Relaxed crystal structures

Ca2(AsO4)Cl (Pbcm), relaxed in r2SCAN:
{"group": "Pbcm", "cell": {"a": 6.306, "b": 7.102, "c": 11.029}, "sites": [["Ca", "4c", 0.124, 0.25, 0], ["Ca", "4d", 0.3605, 0.524, 0.25], ["As", "4c", 0.6278, 0.25, 0], ["O", "8e", 0.2099, 0.5667, 0.028], ["O", "8e", 0.468, 0.236, 0.6231], ["Cl", "4d", 0.0083, 0.8028, 0.25]]}

Ca2P2S6 (P21/c), relaxed in r2SCAN:
{"group": "P2_1/n", "cell": {"a": 9.232, "b": 7.319, "c": 6.572, "beta": 92.1}, "sites": [["Ca", "4e", 0.2477, 0.3808, 0.9606], ["P", "4e", 0.066, 0.3914, 0.4306], ["S", "4e", 0.2591, 0.5069, 0.3759], ["S", "4e", 0.9531, 0.3069, 0.178], ["S", "4e", 0.0675, 0.1937, 0.6471]]}
